Relaxed structures from a DFT study of EtSH adsorbed on bare W(110)

They can include metastable forms and reference structures, such as a clean host or a free molecule. Learned potentials proposed many of the starting structures, and made any amorphous part.

A slab (C2H6SW64), relaxed in r2SCAN+rVV10 with the first 32 atoms held:
73
Lattice="10.9511 0 0 -3.6504 10.3248 0 0 0 28" pbc="T T F"
W 0.913 1.291 5
W 3.65 1.291 5
W 6.388 1.291 5
W 9.126 1.291 5
W 0 3.872 5
W 2.738 3.872 5
W 5.476 3.872 5
W 8.213 3.872 5
W -0.913 6.453 5
W 1.825 6.453 5
W 4.563 6.453 5
W 7.301 6.453 5
W -1.825 9.034 5
W 0.913 9.034 5
W 3.65 9.034 5
W 6.388 9.034 5
W 0 0 7.235
W 2.738 0 7.235
W 5.476 0 7.235
W 8.213 0 7.235
W -0.913 2.581 7.235
W 1.825 2.581 7.235
W 4.563 2.581 7.235
W 7.301 2.581 7.235
W -1.825 5.162 7.235
W 0.913 5.162 7.235
W 3.65 5.162 7.235
W 6.388 5.162 7.235
W -2.738 7.744 7.235
W 0 7.744 7.235
W 2.738 7.744 7.235
W 5.476 7.744 7.235
W 0.915 1.293 9.482
W 3.651 1.29 9.478
W 6.385 1.291 9.471
W 9.123 1.291 9.48
W -0.003 3.869 9.482
W 2.74 3.87 9.477
W 5.479 3.871 9.47
W 8.213 3.872 9.478
W 1.811 6.45 9.469
W -0.916 6.454 9.474
W 4.557 6.46 9.486
W 7.296 6.459 9.481
W -1.823 9.034 9.474
W 0.918 9.029 9.482
W 3.656 9.028 9.488
W 6.401 9.039 9.468
W 0.007 -0.001 11.635
W 2.74 0.002 11.642
W 5.478 0.021 11.646
W 8.217 0.03 11.616
W -0.911 2.581 11.648
W 1.824 2.582 11.647
W 4.568 2.578 11.643
W 7.296 2.586 11.646
W 3.647 5.136 11.614
W 6.388 5.145 11.642
W 0.903 5.163 11.634
W 9.123 5.16 11.643
W -0.002 7.748 11.644
W 8.212 7.738 11.643
W 5.51 7.721 11.704
W 2.699 7.766 11.705
S 4.104 7.708 13.681
H 3.926 5.472 14.408
H 4.097 8.754 14.557
H 6.279 6.131 14.96
C 4.14 6.392 14.964
H 3.298 6.603 15.627
C 5.474 6.337 15.671
H 5.698 7.277 16.179
H 5.462 5.541 16.418

A slab (C2H6SW64), relaxed in r2SCAN+rVV10 with the first 32 atoms held:
73
Lattice="10.9511 0 0 -3.6504 10.3248 0 0 0 28" pbc="T T F"
W 0.913 1.291 5
W 3.65 1.291 5
W 6.388 1.291 5
W 9.126 1.291 5
W 0 3.872 5
W 2.738 3.872 5
W 5.476 3.872 5
W 8.213 3.872 5
W -0.913 6.453 5
W 1.825 6.453 5
W 4.563 6.453 5
W 7.301 6.453 5
W -1.825 9.034 5
W 0.913 9.034 5
W 3.65 9.034 5
W 6.388 9.034 5
W 0 0 7.235
W 2.738 0 7.235
W 5.476 0 7.235
W 8.213 0 7.235
W -0.913 2.581 7.235
W 1.825 2.581 7.235
W 4.563 2.581 7.235
W 7.301 2.581 7.235
W -1.825 5.162 7.235
W 0.913 5.162 7.235
W 3.65 5.162 7.235
W 6.388 5.162 7.235
W -2.738 7.744 7.235
W 0 7.744 7.235
W 2.738 7.744 7.235
W 5.476 7.744 7.235
W 0.915 1.29 9.48
W 3.653 1.29 9.471
W 6.388 1.291 9.478
W 9.123 1.288 9.482
W -0.013 3.868 9.47
W 2.732 3.877 9.487
W 5.471 3.877 9.482
W 8.211 3.872 9.475
W -0.907 6.447 9.482
W 1.83 6.446 9.487
W 4.577 6.457 9.468
W 7.304 6.452 9.474
W -1.825 9.034 9.478
W 0.909 9.035 9.47
W 3.648 9.036 9.477
W 6.391 9.037 9.482
W 5.471 0.003 11.642
W 10.949 0 11.648
W 1.821 2.551 11.615
W 4.561 2.561 11.645
W 7.298 2.579 11.642
W 10.031 2.581 11.636
W -1.824 5.167 11.644
W 6.39 5.157 11.643
W -2.736 7.745 11.644
W 5.485 7.742 11.634
W 0 7.761 11.643
W 2.741 7.771 11.613
W -0.908 10.32 11.645
W 4.564 10.324 11.648
W 3.688 5.141 11.703
W 0.878 5.185 11.707
S 2.294 5.186 13.682
H 2.212 7.42 14.427
H 2.352 4.132 14.546
C 2.368 6.487 14.98
H 4.518 6.609 15.019
H 1.502 6.321 15.625
C 3.69 6.455 15.714
H 3.841 5.504 16.228
H 3.713 7.251 16.46

A slab (C2H6SW64), relaxed in r2SCAN+rVV10 with the first 32 atoms held:
73
Lattice="10.9511 0 0 -3.6504 10.3248 0 0 0 28" pbc="T T F"
W 0.913 1.291 5
W 3.65 1.291 5
W 6.388 1.291 5
W 9.126 1.291 5
W 0 3.872 5
W 2.738 3.872 5
W 5.476 3.872 5
W 8.213 3.872 5
W -0.913 6.453 5
W 1.825 6.453 5
W 4.563 6.453 5
W 7.301 6.453 5
W -1.825 9.034 5
W 0.913 9.034 5
W 3.65 9.034 5
W 6.388 9.034 5
W 0 0 7.235
W 2.738 0 7.235
W 5.476 0 7.235
W 8.213 0 7.235
W -0.913 2.581 7.235
W 1.825 2.581 7.235
W 4.563 2.581 7.235
W 7.301 2.581 7.235
W -1.825 5.162 7.235
W 0.913 5.162 7.235
W 3.65 5.162 7.235
W 6.388 5.162 7.235
W -2.738 7.744 7.235
W 0 7.744 7.235
W 2.738 7.744 7.235
W 5.476 7.744 7.235
W 0.915 1.289 9.477
W 3.654 1.29 9.47
W 6.388 1.291 9.479
W 9.123 1.288 9.482
W -0.014 3.868 9.468
W 2.732 3.879 9.487
W 5.47 3.877 9.482
W 8.21 3.872 9.474
W -0.908 6.447 9.482
W 1.831 6.447 9.487
W 4.576 6.457 9.469
W 7.303 6.453 9.474
W -1.825 9.033 9.478
W 0.91 9.035 9.471
W 3.648 9.035 9.48
W 6.391 9.037 9.482
W -0.001 0.001 11.648
W 5.471 0.005 11.645
W 8.216 0 11.648
W 1.822 2.554 11.612
W 4.562 2.563 11.643
W 7.299 2.579 11.644
W 10.029 2.582 11.633
W -1.826 5.168 11.643
W 6.387 5.157 11.644
W -2.735 7.745 11.642
W 5.483 7.743 11.635
W 0.002 7.764 11.645
W 2.742 7.774 11.615
W -0.908 10.321 11.642
W 3.685 5.139 11.706
W 0.875 5.183 11.702
S 2.268 5.137 13.682
H 2.357 2.903 14.424
H 2.211 6.19 14.548
H 0.046 3.704 15.011
C 2.196 3.834 14.979
H 3.059 4.002 15.626
C 0.872 3.86 15.708
H 0.716 4.81 16.224
H 0.849 3.063 16.453

A slab (C2H6SW64), relaxed in r2SCAN+rVV10 with the first 32 atoms held:
73
Lattice="10.9511 0 0 -3.6504 10.3248 0 0 0 28" pbc="T T F"
W 0.913 1.291 5
W 3.65 1.291 5
W 6.388 1.291 5
W 9.126 1.291 5
W 0 3.872 5
W 2.738 3.872 5
W 5.476 3.872 5
W 8.213 3.872 5
W -0.913 6.453 5
W 1.825 6.453 5
W 4.563 6.453 5
W 7.301 6.453 5
W -1.825 9.034 5
W 0.913 9.034 5
W 3.65 9.034 5
W 6.388 9.034 5
W 0 0 7.235
W 2.738 0 7.235
W 5.476 0 7.235
W 8.213 0 7.235
W -0.913 2.581 7.235
W 1.825 2.581 7.235
W 4.563 2.581 7.235
W 7.301 2.581 7.235
W -1.825 5.162 7.235
W 0.913 5.162 7.235
W 3.65 5.162 7.235
W 6.388 5.162 7.235
W -2.738 7.744 7.235
W 0 7.744 7.235
W 2.738 7.744 7.235
W 5.476 7.744 7.235
W 0.91 1.292 9.477
W 3.65 1.279 9.47
W 6.381 1.293 9.482
W 9.124 1.291 9.476
W 0.001 3.874 9.471
W 2.745 3.866 9.492
W 5.468 3.874 9.487
W 8.216 3.87 9.469
W 1.832 6.45 9.482
W -0.912 6.453 9.478
W 4.562 6.466 9.47
W 7.303 6.45 9.48
W -1.826 9.03 9.48
W 0.915 9.031 9.473
W 3.65 9.037 9.475
W 6.39 9.039 9.483
W 5.48 0 11.644
W 8.212 0.003 11.642
W 1.806 2.576 11.636
W 7.324 2.589 11.644
W 10.03 2.585 11.633
W -1.816 5.16 11.647
W 0.9 5.166 11.64
W 6.421 5.18 11.61
W -2.738 7.745 11.648
W -0.001 7.742 11.644
W 2.735 7.742 11.646
W 5.472 7.751 11.637
W -0.907 10.313 11.626
W 7.301 10.322 11.64
W 4.601 2.556 11.705
W 3.619 5.19 11.708
S 4.251 3.929 13.68
H 1.424 2.963 14.061
H 5.328 4.325 14.414
H 2.501 1.639 14.601
C 2.089 2.611 14.871
C 3.167 3.617 15.164
H 2.771 4.596 15.436
H 1.44 2.486 15.741
H 3.857 3.27 15.935

A slab (C2H6SW64), relaxed in r2SCAN+rVV10 with the first 32 atoms held:
73
Lattice="10.9511 0 0 -3.6504 10.3248 0 0 0 28" pbc="T T F"
W 0.913 1.291 5
W 3.65 1.291 5
W 6.388 1.291 5
W 9.126 1.291 5
W 0 3.872 5
W 2.738 3.872 5
W 5.476 3.872 5
W 8.213 3.872 5
W -0.913 6.453 5
W 1.825 6.453 5
W 4.563 6.453 5
W 7.301 6.453 5
W -1.825 9.034 5
W 0.913 9.034 5
W 3.65 9.034 5
W 6.388 9.034 5
W 0 0 7.235
W 2.738 0 7.235
W 5.476 0 7.235
W 8.213 0 7.235
W -0.913 2.581 7.235
W 1.825 2.581 7.235
W 4.563 2.581 7.235
W 7.301 2.581 7.235
W -1.825 5.162 7.235
W 0.913 5.162 7.235
W 3.65 5.162 7.235
W 6.388 5.162 7.235
W -2.738 7.744 7.235
W 0 7.744 7.235
W 2.738 7.744 7.235
W 5.476 7.744 7.235
W 0.92 1.29 9.472
W 3.654 1.288 9.474
W 6.399 1.291 9.483
W 9.14 1.298 9.463
W 0 3.87 9.48
W 2.74 3.869 9.478
W 5.474 3.87 9.47
W 8.212 3.874 9.479
W 1.823 6.434 9.461
W -0.914 6.451 9.479
W 4.557 6.455 9.487
W 7.3 6.454 9.475
W -1.822 9.036 9.469
W 0.918 9.025 9.484
W 3.645 9.039 9.495
W 6.384 9.042 9.487
W 1.821 2.567 11.635
W 4.563 2.587 11.642
W 7.294 2.59 11.635
W 10.028 2.576 11.631
W -1.817 5.152 11.643
W 0.923 5.157 11.635
W 3.66 5.171 11.643
W 6.395 5.157 11.648
W -2.716 7.726 11.641
W -0.006 7.739 11.631
W -0.916 10.312 11.643
W 5.419 0.046 11.679
W 8.226 0.017 11.713
W 2.741 7.714 11.696
W 5.534 7.684 11.655
W -3.637 10.314 11.657
H 5.914 9.455 12.737
S 3.084 9.4 13.415
H 5.726 1.403 14.989
H 7.48 1.309 15.193
C 2.83 9.721 15.221
H 1.863 9.266 15.441
C 6.528 0.877 15.509
H 3.621 9.161 15.72
H 6.415 1.041 16.582

A slab (C2H6SW64), relaxed in r2SCAN+rVV10 with the first 32 atoms held:
73
Lattice="10.9511 0 0 -3.6504 10.3248 0 0 0 28" pbc="T T F"
W 0.913 1.291 5
W 3.65 1.291 5
W 6.388 1.291 5
W 9.126 1.291 5
W 0 3.872 5
W 2.738 3.872 5
W 5.476 3.872 5
W 8.213 3.872 5
W -0.913 6.453 5
W 1.825 6.453 5
W 4.563 6.453 5
W 7.301 6.453 5
W -1.825 9.034 5
W 0.913 9.034 5
W 3.65 9.034 5
W 6.388 9.034 5
W 0 0 7.235
W 2.738 0 7.235
W 5.476 0 7.235
W 8.213 0 7.235
W -0.913 2.581 7.235
W 1.825 2.581 7.235
W 4.563 2.581 7.235
W 7.301 2.581 7.235
W -1.825 5.162 7.235
W 0.913 5.162 7.235
W 3.65 5.162 7.235
W 6.388 5.162 7.235
W -2.738 7.744 7.235
W 0 7.744 7.235
W 2.738 7.744 7.235
W 5.476 7.744 7.235
W 0.915 1.288 9.484
W 3.645 1.299 9.492
W 6.388 1.287 9.472
W 9.131 1.283 9.485
W 0.006 3.869 9.486
W 2.745 3.894 9.456
W 5.479 3.873 9.479
W 8.222 3.866 9.481
W 7.302 6.446 9.481
W -0.912 6.455 9.471
W 1.823 6.459 9.476
W 4.561 6.453 9.48
W -1.838 9.036 9.482
W 0.905 9.041 9.483
W 3.645 9.035 9.476
W 6.369 9.018 9.452
W 8.205 0.003 11.641
W 4.567 2.601 11.647
W 7.309 2.57 11.64
W -1.819 5.164 11.646
W 0.904 5.172 11.644
W 3.643 5.162 11.632
W 6.378 5.163 11.639
W -2.73 7.742 11.629
W -0.004 7.745 11.642
W 2.732 7.749 11.641
W 5.476 7.748 11.63
W 1.811 2.645 11.666
W 9.994 2.61 11.672
W -0.899 10.295 11.72
W 1.83 10.322 11.658
W 7.27 10.309 11.669
H 4.229 0.886 12.771
S 1.297 1.019 13.394
H -1.472 9.038 15.067
C 1.496 0.755 15.217
H -3.225 9.205 15.227
H 2.473 1.182 15.449
C -2.265 9.611 15.552
H 0.713 1.361 15.674
H -2.181 9.478 16.632

A slab (C2H6SW64), relaxed in r2SCAN+rVV10 with the first 32 atoms held:
73
Lattice="10.9511 0 0 -3.6504 10.3248 0 0 0 28" pbc="T T F"
W 0.913 1.291 5
W 3.65 1.291 5
W 6.388 1.291 5
W 9.126 1.291 5
W 0 3.872 5
W 2.738 3.872 5
W 5.476 3.872 5
W 8.213 3.872 5
W -0.913 6.453 5
W 1.825 6.453 5
W 4.563 6.453 5
W 7.301 6.453 5
W -1.825 9.034 5
W 0.913 9.034 5
W 3.65 9.034 5
W 6.388 9.034 5
W 0 0 7.235
W 2.738 0 7.235
W 5.476 0 7.235
W 8.213 0 7.235
W -0.913 2.581 7.235
W 1.825 2.581 7.235
W 4.563 2.581 7.235
W 7.301 2.581 7.235
W -1.825 5.162 7.235
W 0.913 5.162 7.235
W 3.65 5.162 7.235
W 6.388 5.162 7.235
W -2.738 7.744 7.235
W 0 7.744 7.235
W 2.738 7.744 7.235
W 5.476 7.744 7.235
W 9.136 1.315 9.446
W 1.806 6.435 9.446
W 0.921 1.29 9.479
W 3.662 1.283 9.484
W 6.396 1.286 9.489
W 0 3.871 9.477
W 2.741 3.864 9.479
W 5.48 3.871 9.472
W 8.211 3.878 9.477
W -0.919 6.453 9.476
W 4.552 6.457 9.488
W 7.289 6.461 9.49
W -1.823 9.03 9.472
W 0.919 9.028 9.488
W 3.654 9.032 9.483
W 6.38 9.043 9.488
W 0.005 0.007 11.629
W -0.911 2.578 11.629
W 1.826 2.581 11.643
W 4.583 2.582 11.643
W 7.303 2.593 11.646
W -1.807 5.149 11.641
W 0.917 5.162 11.629
W 3.646 5.155 11.629
W -0.011 7.737 11.646
W -0.907 10.306 11.643
W 5.438 0.026 11.681
W 8.233 0.054 11.659
W 6.385 5.155 11.668
W -2.732 7.749 11.668
W 2.693 7.707 11.659
W 5.495 7.73 11.732
H 6.771 6.827 12.803
S 3.994 8.791 13.36
C 3.905 8.851 15.202
H 6.399 0.348 15.257
H 1.775 9.194 15.26
H 3.868 7.806 15.512
H 4.851 9.298 15.51
C 2.695 9.649 15.631
H 2.646 9.684 16.722

A slab (C2H6SW64), relaxed in rev-vdW-DF2 with the first 32 atoms held:
73
Lattice="10.9873 0 0 -3.6624 10.3589 0 0 0 28.0924" pbc="T T F"
W 0.916 1.295 5.016
W 3.662 1.295 5.016
W 6.409 1.295 5.016
W 9.156 1.295 5.016
W 0 3.885 5.016
W 2.747 3.885 5.016
W 5.494 3.885 5.016
W 8.24 3.885 5.016
W -0.916 6.474 5.016
W 1.831 6.474 5.016
W 4.578 6.474 5.016
W 7.325 6.474 5.016
W -1.831 9.064 5.016
W 0.916 9.064 5.016
W 3.662 9.064 5.016
W 6.409 9.064 5.016
W 0 0 7.259
W 2.747 0 7.259
W 5.494 0 7.259
W 8.24 0 7.259
W -0.916 2.59 7.259
W 1.831 2.59 7.259
W 4.578 2.59 7.259
W 7.325 2.59 7.259
W -1.831 5.179 7.259
W 0.916 5.179 7.259
W 3.662 5.179 7.259
W 6.409 5.179 7.259
W -2.747 7.77 7.259
W 0 7.77 7.259
W 2.747 7.77 7.259
W 5.494 7.77 7.259
W 0.917 1.297 9.509
W 3.663 1.294 9.505
W 6.407 1.296 9.499
W 9.154 1.297 9.506
W -0.002 3.883 9.509
W 2.748 3.882 9.503
W 5.497 3.883 9.498
W 8.24 3.885 9.505
W -0.919 6.475 9.502
W 1.817 6.471 9.497
W 4.572 6.482 9.513
W 7.319 6.481 9.508
W -1.828 9.063 9.502
W 0.922 9.058 9.51
W 3.668 9.057 9.515
W 6.423 9.069 9.495
W 8.248 0.034 11.645
W 3.655 5.15 11.643
W 0.008 0.002 11.668
W 2.75 0.001 11.674
W 5.497 0.021 11.677
W -0.914 2.591 11.681
W 1.831 2.589 11.68
W 4.583 2.586 11.676
W 7.321 2.596 11.679
W 0.905 5.177 11.667
W 6.408 5.161 11.674
W 9.153 5.179 11.675
W 5.532 7.744 11.731
W -0.002 7.772 11.677
W 2.705 7.792 11.733
W 8.239 7.766 11.677
S 4.121 7.744 13.721
H 3.953 5.503 14.478
H 4.117 8.81 14.596
H 6.324 6.175 14.996
C 4.175 6.433 15.029
C 5.522 6.387 15.72
H 3.335 6.654 15.704
H 5.753 7.338 16.223
H 5.523 5.591 16.48

A slab (C2H6SW64), relaxed in vdW-DF2 with the first 32 atoms held:
73
Lattice="11.2424 0 0 -3.7475 10.5994 0 0 0 28.7448" pbc="T T F"
W 0.937 1.325 5.133
W 3.747 1.325 5.133
W 6.558 1.325 5.133
W 9.369 1.325 5.133
W 0 3.975 5.133
W 2.811 3.975 5.133
W 5.622 3.975 5.133
W 8.431 3.975 5.133
W -0.937 6.625 5.133
W 1.873 6.625 5.133
W 4.684 6.625 5.133
W 7.495 6.625 5.133
W -1.874 9.274 5.133
W 0.937 9.274 5.133
W 3.747 9.274 5.133
W 6.558 9.274 5.133
W 0 0 7.428
W 2.811 0 7.428
W 5.622 0 7.428
W 8.431 0 7.428
W -0.937 2.65 7.428
W 1.873 2.65 7.428
W 4.684 2.65 7.428
W 7.495 2.65 7.428
W -1.874 5.299 7.428
W 0.937 5.299 7.428
W 3.747 5.299 7.428
W 6.558 5.299 7.428
W -2.811 7.95 7.428
W 0 7.95 7.428
W 2.811 7.95 7.428
W 5.622 7.95 7.428
W 0.938 1.327 9.733
W 3.748 1.324 9.729
W 6.555 1.327 9.722
W 9.366 1.328 9.729
W -0.001 3.973 9.733
W 2.812 3.972 9.726
W 5.625 3.974 9.72
W 8.431 3.976 9.729
W -0.941 6.626 9.726
W 1.86 6.623 9.723
W 4.679 6.634 9.741
W 7.487 6.632 9.733
W -1.87 9.274 9.726
W 0.945 9.267 9.735
W 3.752 9.266 9.743
W 6.57 9.277 9.723
W 0.009 0.006 11.943
W 2.814 -0.001 11.95
W 8.445 0.046 11.914
W 0.925 5.294 11.943
W 3.735 5.26 11.912
W 6.554 5.281 11.949
W 5.625 0.024 11.951
W 1.871 2.648 11.956
W 4.689 2.644 11.95
W -0.933 2.653 11.958
W 7.49 2.658 11.953
W 9.364 5.301 11.951
W 5.668 7.922 12.015
W 8.427 7.948 11.952
W 0.002 7.951 11.953
W 2.762 7.975 12.017
S 4.222 7.959 14.096
H 4.22 9.048 14.929
H 4.046 5.731 14.981
H 6.431 6.379 15.479
C 4.279 6.669 15.487
C 5.638 6.638 16.183
H 3.456 6.935 16.152
H 5.879 7.601 16.639
H 5.622 5.883 16.974

A slab (C2H6SW64), relaxed in rev-vdW-DF2 with the first 32 atoms held:
73
Lattice="10.9873 0 0 -3.6624 10.3589 0 0 0 28.0924" pbc="T T F"
W 0.916 1.295 5.016
W 3.662 1.295 5.016
W 6.409 1.295 5.016
W 9.156 1.295 5.016
W 0 3.885 5.016
W 2.747 3.885 5.016
W 5.494 3.885 5.016
W 8.24 3.885 5.016
W -0.916 6.474 5.016
W 1.831 6.474 5.016
W 4.578 6.474 5.016
W 7.325 6.474 5.016
W -1.831 9.064 5.016
W 0.916 9.064 5.016
W 3.662 9.064 5.016
W 6.409 9.064 5.016
W 0 0 7.259
W 2.747 0 7.259
W 5.494 0 7.259
W 8.24 0 7.259
W -0.916 2.59 7.259
W 1.831 2.59 7.259
W 4.578 2.59 7.259
W 7.325 2.59 7.259
W -1.831 5.179 7.259
W 0.916 5.179 7.259
W 3.662 5.179 7.259
W 6.409 5.179 7.259
W -2.747 7.77 7.259
W 0 7.77 7.259
W 2.747 7.77 7.259
W 5.494 7.77 7.259
W 0.919 1.292 9.512
W 3.656 1.304 9.519
W 6.41 1.291 9.499
W 9.162 1.287 9.511
W 0.006 3.882 9.511
W 2.753 3.905 9.486
W 5.496 3.886 9.505
W 8.246 3.88 9.507
W -0.915 6.476 9.498
W 1.829 6.479 9.504
W 4.576 6.475 9.509
W 7.327 6.469 9.508
W -1.845 9.066 9.508
W 0.91 9.069 9.508
W 3.658 9.065 9.504
W 6.39 9.05 9.481
W 8.236 0.003 11.675
W 1.808 2.648 11.704
W 4.583 2.616 11.678
W 7.328 2.581 11.672
W 10.019 2.625 11.689
W -1.828 5.184 11.679
W 0.909 5.185 11.678
W 3.655 5.181 11.669
W 6.399 5.181 11.672
W -2.744 7.765 11.66
W -0.004 7.767 11.673
W 2.74 7.775 11.674
W 5.493 7.773 11.665
W -0.889 10.32 11.739
W 1.844 10.354 11.686
W 7.296 10.351 11.706
H 4.252 0.884 12.809
S 1.351 0.983 13.447
H -1.35 8.99 15.058
C 1.619 0.674 15.272
H -3.11 9.144 15.283
H 2.609 1.108 15.478
C -2.134 9.555 15.583
H 0.842 1.271 15.77
H -2.012 9.398 16.665

A slab (C2H6SW64), relaxed in vdW-DF2 with the first 32 atoms held:
73
Lattice="11.2424 0 0 -3.7475 10.5994 0 0 0 28.7448" pbc="T T F"
W 0.937 1.325 5.133
W 3.747 1.325 5.133
W 6.558 1.325 5.133
W 9.369 1.325 5.133
W 0 3.975 5.133
W 2.811 3.975 5.133
W 5.622 3.975 5.133
W 8.431 3.975 5.133
W -0.937 6.625 5.133
W 1.873 6.625 5.133
W 4.684 6.625 5.133
W 7.495 6.625 5.133
W -1.874 9.274 5.133
W 0.937 9.274 5.133
W 3.747 9.274 5.133
W 6.558 9.274 5.133
W 0 0 7.428
W 2.811 0 7.428
W 5.622 0 7.428
W 8.431 0 7.428
W -0.937 2.65 7.428
W 1.873 2.65 7.428
W 4.684 2.65 7.428
W 7.495 2.65 7.428
W -1.874 5.299 7.428
W 0.937 5.299 7.428
W 3.747 5.299 7.428
W 6.558 5.299 7.428
W -2.811 7.95 7.428
W 0 7.95 7.428
W 2.811 7.95 7.428
W 5.622 7.95 7.428
W 0.941 1.322 9.746
W 3.74 1.333 9.746
W 6.559 1.321 9.722
W 9.375 1.315 9.734
W 0.007 3.973 9.733
W 2.813 3.993 9.716
W 5.621 3.977 9.731
W 8.435 3.972 9.728
W -0.936 6.627 9.721
W 1.873 6.629 9.728
W 4.683 6.625 9.733
W 7.496 6.62 9.732
W -1.887 9.278 9.734
W 0.933 9.28 9.729
W 3.744 9.275 9.726
W 6.541 9.265 9.71
W 8.43 0.002 11.947
W 7.498 2.643 11.944
W 3.743 5.302 11.946
W 6.547 5.303 11.95
W -0.008 7.949 11.945
W 8.431 7.941 11.931
W 2.801 7.959 11.948
W 5.618 7.952 11.942
W 1.843 2.717 11.991
W 4.692 2.688 11.952
W 10.246 2.689 11.951
W -1.871 5.307 11.953
W 0.934 5.302 11.951
W -0.906 10.549 12.012
W 1.893 10.592 11.958
W 7.463 10.591 11.995
H 4.381 0.903 13.075
S 1.425 0.98 13.81
H -1.359 9.125 15.403
C 1.866 0.622 15.648
H 2.89 0.979 15.75
H -3.065 9.403 15.792
C -2.045 9.744 15.985
H 1.189 1.265 16.21
H -1.83 9.59 17.046
